Relaxed crystal structures

ScB2N3 (Cmc21), relaxed in r2SCAN:
{"group": "Cmc2_1", "cell": {"a": 10.289, "b": 4.711, "c": 4.311}, "sites": [["B", "8b", 0.2121, 0.1396, 0], ["Sc", "4a", 0, 0.2589, 0.6048], ["N", "4a", 0, 0.2585, 0.0923], ["N", "8b", 0.2135, 0.1377, 0.6578]]}
